Relaxed structures from a DFT study of TaN (P-6m2); WC-type structure, under a constant hydrostatic pressure of 4 GPa, in tension along [2-1-10]

They can include metastable forms, forms that only their symmetry keeps from distorting, and reference structures, such as a clean host or a free molecule. Many lattices were held, and may come from another functional.

The crystal (TaN), relaxed in r2SCAN with its tensile strain held at 1% and its other strains free, under a hydrostatic pressure of 4 GPa:
{"group": "Amm2", "cell": {"a": 2.872, "b": 2.954, "c": 5.051}, "sites": [["N", "2b", 0.5, 0, 0.6665], ["Ta", "2a", 0, 0, 0.0002]]}

The crystal (TaN), relaxed in r2SCAN with its tensile strain held at 2.5% and its other strains free, under a hydrostatic pressure of 4 GPa:
{"group": "Amm2", "cell": {"a": 2.866, "b": 2.998, "c": 5.03}, "sites": [["N", "2b", 0.5, 0, 0.6663], ["Ta", "2a", 0, 0, 0.0004]]}

The crystal (TaN), relaxed in r2SCAN with its tensile strain held at 5% and its other strains free, under a hydrostatic pressure of 4 GPa:
{"group": "Amm2", "cell": {"a": 2.858, "b": 3.071, "c": 5.0}, "sites": [["N", "2b", 0.5, 0, 0.666], ["Ta", "2a", 0, 0, 0.0006]]}

The crystal (TaN), relaxed in r2SCAN with its tensile strain held at 7.5% and its other strains free, under a hydrostatic pressure of 4 GPa:
{"group": "Amm2", "cell": {"a": 2.85, "b": 3.144, "c": 4.966}, "sites": [["N", "2b", 0.5, 0, 0.6656], ["Ta", "2a", 0, 0, 0.0011]]}

The crystal (TaN), relaxed in r2SCAN with its tensile strain held at 10% and its other strains free, under a hydrostatic pressure of 4 GPa:
{"group": "Amm2", "cell": {"a": 2.842, "b": 3.217, "c": 4.931}, "sites": [["N", "2b", 0.5, 0, 0.665], ["Ta", "2a", 0, 0, 0.0016]]}

The crystal (TaN), relaxed in r2SCAN with its tensile strain held at 12.5% and its other strains free, under a hydrostatic pressure of 4 GPa:
{"group": "Amm2", "cell": {"a": 2.835, "b": 3.29, "c": 4.901}, "sites": [["N", "2b", 0.5, 0, 0.6647], ["Ta", "2a", 0, 0, 0.0019]]}

The crystal (TaN), relaxed in r2SCAN with its tensile strain held at 15% and its other strains free, under a hydrostatic pressure of 4 GPa:
{"group": "Amm2", "cell": {"a": 2.829, "b": 3.363, "c": 4.859}, "sites": [["N", "2b", 0.5, 0, 0.6641], ["Ta", "2a", 0, 0, 0.0025]]}

The crystal (TaN), relaxed in r2SCAN with its tensile strain held at 17.5% and its other strains free, under a hydrostatic pressure of 4 GPa:
{"group": "Amm2", "cell": {"a": 2.823, "b": 3.436, "c": 4.823}, "sites": [["N", "2b", 0.5, 0, 0.6634], ["Ta", "2a", 0, 0, 0.0033]]}

The crystal (TaN), relaxed in r2SCAN with its tensile strain held at 20% and its other strains free, under a hydrostatic pressure of 4 GPa:
{"group": "Amm2", "cell": {"a": 2.816, "b": 3.51, "c": 4.784}, "sites": [["N", "2b", 0.5, 0, 0.6626], ["Ta", "2a", 0, 0, 0.0041]]}

The crystal (TaN), relaxed in r2SCAN with its tensile strain held at 27.5% and its other strains free, under a hydrostatic pressure of 4 GPa:
{"group": "Amm2", "cell": {"a": 2.79, "b": 3.729, "c": 4.588}, "sites": [["N", "2b", 0.5, 0, 0.6554], ["Ta", "2a", 0, 0, 0.0113]]}

The crystal (TaN), relaxed in r2SCAN with its tensile strain held at 25% and its other strains free, under a hydrostatic pressure of 4 GPa:
{"group": "Amm2", "cell": {"a": 2.8, "b": 3.656, "c": 4.67}, "sites": [["N", "2b", 0.5, 0, 0.6589], ["Ta", "2a", 0, 0, 0.0078]]}

The crystal (TaN), relaxed in r2SCAN with its tensile strain held at 22.5% and its other strains free, under a hydrostatic pressure of 4 GPa:
{"group": "Amm2", "cell": {"a": 2.81, "b": 3.583, "c": 4.731}, "sites": [["N", "2b", 0.5, 0, 0.6611], ["Ta", "2a", 0, 0, 0.0056]]}

The crystal (TaN), relaxed in PBEsol with its tensile strain held at 1% and its other strains free, under a hydrostatic pressure of 4 GPa:
{"group": "Amm2", "cell": {"a": 2.859, "b": 2.943, "c": 5.032}, "sites": [["N", "2b", 0.5, 0, 0.6664], ["Ta", "2a", 0, 0, 0.0002]]}

The crystal (TaN), relaxed in PBEsol with its tensile strain held at 2.5% and its other strains free, under a hydrostatic pressure of 4 GPa:
{"group": "Amm2", "cell": {"a": 2.853, "b": 2.987, "c": 5.01}, "sites": [["N", "2b", 0.5, 0, 0.6661], ["Ta", "2a", 0, 0, 0.0005]]}

The crystal (TaN), relaxed in PBEsol with its tensile strain held at 5% and its other strains free, under a hydrostatic pressure of 4 GPa:
{"group": "Amm2", "cell": {"a": 2.844, "b": 3.059, "c": 4.979}, "sites": [["N", "2b", 0.5, 0, 0.6656], ["Ta", "2a", 0, 0, 0.0011]]}

The crystal (TaN), relaxed in PBEsol with its tensile strain held at 7.5% and its other strains free, under a hydrostatic pressure of 4 GPa:
{"group": "Amm2", "cell": {"a": 2.834, "b": 3.132, "c": 4.945}, "sites": [["N", "2b", 0.5, 0, 0.6649], ["Ta", "2a", 0, 0, 0.0018]]}

The crystal (TaN), relaxed in PBEsol with its tensile strain held at 10% and its other strains free, under a hydrostatic pressure of 4 GPa:
{"group": "Amm2", "cell": {"a": 2.826, "b": 3.205, "c": 4.907}, "sites": [["N", "2b", 0.5, 0, 0.3358], ["Ta", "2a", 0, 0, 0.9975]]}

The crystal (TaN), relaxed in PBEsol with its tensile strain held at 12.5% and its other strains free, under a hydrostatic pressure of 4 GPa:
{"group": "Amm2", "cell": {"a": 2.818, "b": 3.278, "c": 4.872}, "sites": [["N", "2b", 0.5, 0, 0.3365], ["Ta", "2a", 0, 0, 0.9969]]}

The crystal (TaN), relaxed in PBEsol with its tensile strain held at 15% and its other strains free, under a hydrostatic pressure of 4 GPa:
{"group": "Amm2", "cell": {"a": 2.811, "b": 3.351, "c": 4.83}, "sites": [["N", "2b", 0.5, 0, 0.3372], ["Ta", "2a", 0, 0, 0.9961]]}

The crystal (TaN), relaxed in PBEsol with its tensile strain held at 17.5% and its other strains free, under a hydrostatic pressure of 4 GPa:
{"group": "Amm2", "cell": {"a": 2.804, "b": 3.424, "c": 4.795}, "sites": [["N", "2b", 0.5, 0, 0.6619], ["Ta", "2a", 0, 0, 0.0047]]}

The crystal (TaN), relaxed in PBEsol with its tensile strain held at 20% and its other strains free, under a hydrostatic pressure of 4 GPa:
{"group": "Amm2", "cell": {"a": 2.797, "b": 3.497, "c": 4.749}, "sites": [["N", "2b", 0.5, 0, 0.6609], ["Ta", "2a", 0, 0, 0.0057]]}

The crystal (TaN), relaxed in PBEsol with its tensile strain held at 27.5% and its other strains free, under a hydrostatic pressure of 4 GPa:
{"group": "Amm2", "cell": {"a": 2.768, "b": 3.715, "c": 4.532}, "sites": [["N", "2b", 0.5, 0, 0.6522], ["Ta", "2a", 0, 0, 0.0145]]}

The crystal (TaN), relaxed in PBEsol with its tensile strain held at 26.25% and its other strains free, under a hydrostatic pressure of 4 GPa:
{"group": "Amm2", "cell": {"a": 2.775, "b": 3.679, "c": 4.596}, "sites": [["N", "2b", 0.5, 0, 0.6555], ["Ta", "2a", 0, 0, 0.0112]]}

The crystal (TaN), relaxed in PBEsol with its tensile strain held at 25% and its other strains free, under a hydrostatic pressure of 4 GPa:
{"group": "Amm2", "cell": {"a": 2.778, "b": 3.642, "c": 4.625}, "sites": [["N", "2b", 0.5, 0, 0.6563], ["Ta", "2a", 0, 0, 0.0103]]}

The crystal (TaN), relaxed in PBEsol with its tensile strain held at 22.5% and its other strains free, under a hydrostatic pressure of 4 GPa:
{"group": "Amm2", "cell": {"a": 2.788, "b": 3.569, "c": 4.69}, "sites": [["N", "2b", 0.5, 0, 0.6587], ["Ta", "2a", 0, 0, 0.0079]]}

The crystal (TaN), relaxed in RPBE with its tensile strain held at 1% and its other strains free, under a hydrostatic pressure of 4 GPa:
{"group": "Amm2", "cell": {"a": 2.899, "b": 2.981, "c": 5.097}, "sites": [["N", "2b", 0.5, 0, 0.6665], ["Ta", "2a", 0, 0, 0.0002]]}

The crystal (TaN), relaxed in RPBE with its tensile strain held at 2.5% and its other strains free, under a hydrostatic pressure of 4 GPa:
{"group": "Amm2", "cell": {"a": 2.893, "b": 3.025, "c": 5.076}, "sites": [["N", "2b", 0.5, 0, 0.6663], ["Ta", "2a", 0, 0, 0.0003]]}

The crystal (TaN), relaxed in RPBE with its tensile strain held at 5% and its other strains free, under a hydrostatic pressure of 4 GPa:
{"group": "Amm2", "cell": {"a": 2.885, "b": 3.099, "c": 5.046}, "sites": [["N", "2b", 0.5, 0, 0.6661], ["Ta", "2a", 0, 0, 0.0006]]}

The crystal (TaN), relaxed in RPBE with its tensile strain held at 7.5% and its other strains free, under a hydrostatic pressure of 4 GPa:
{"group": "Amm2", "cell": {"a": 2.877, "b": 3.173, "c": 5.01}, "sites": [["N", "2b", 0.5, 0, 0.6656], ["Ta", "2a", 0, 0, 0.0011]]}

The crystal (TaN), relaxed in RPBE with its tensile strain held at 10% and its other strains free, under a hydrostatic pressure of 4 GPa:
{"group": "Amm2", "cell": {"a": 2.869, "b": 3.246, "c": 4.975}, "sites": [["N", "2b", 0.5, 0, 0.665], ["Ta", "2a", 0, 0, 0.0017]]}

The crystal (TaN), relaxed in RPBE with its tensile strain held at 12.5% and its other strains free, under a hydrostatic pressure of 4 GPa:
{"group": "Amm2", "cell": {"a": 2.862, "b": 3.32, "c": 4.945}, "sites": [["N", "2b", 0.5, 0, 0.3353], ["Ta", "2a", 0, 0, 0.998]]}

The crystal (TaN), relaxed in RPBE with its tensile strain held at 15% and its other strains free, under a hydrostatic pressure of 4 GPa:
{"group": "Amm2", "cell": {"a": 2.856, "b": 3.394, "c": 4.903}, "sites": [["N", "2b", 0.5, 0, 0.6641], ["Ta", "2a", 0, 0, 0.0026]]}

The crystal (TaN), relaxed in RPBE with its tensile strain held at 17.5% and its other strains free, under a hydrostatic pressure of 4 GPa:
{"group": "Amm2", "cell": {"a": 2.85, "b": 3.468, "c": 4.867}, "sites": [["N", "2b", 0.5, 0, 0.6635], ["Ta", "2a", 0, 0, 0.0032]]}

The crystal (TaN), relaxed in RPBE with its tensile strain held at 20% and its other strains free, under a hydrostatic pressure of 4 GPa:
{"group": "Amm2", "cell": {"a": 2.844, "b": 3.542, "c": 4.829}, "sites": [["N", "2b", 0.5, 0, 0.6628], ["Ta", "2a", 0, 0, 0.0039]]}

The crystal (TaN), relaxed in RPBE with its tensile strain held at 22.5% and its other strains free, under a hydrostatic pressure of 4 GPa:
{"group": "Amm2", "cell": {"a": 2.838, "b": 3.615, "c": 4.781}, "sites": [["N", "2b", 0.5, 0, 0.6617], ["Ta", "2a", 0, 0, 0.0049]]}

The crystal (TaN), relaxed in RPBE with its tensile strain held at 27.5% and its other strains free, under a hydrostatic pressure of 4 GPa:
{"group": "Amm2", "cell": {"a": 2.821, "b": 3.763, "c": 4.661}, "sites": [["N", "2b", 0.5, 0, 0.3425], ["Ta", "2a", 0, 0, 0.9909]]}

The crystal (TaN), relaxed in RPBE with its tensile strain held at 25% and its other strains free, under a hydrostatic pressure of 4 GPa:
{"group": "Amm2", "cell": {"a": 2.829, "b": 3.689, "c": 4.721}, "sites": [["N", "2b", 0.5, 0, 0.3405], ["Ta", "2a", 0, 0, 0.9928]]}
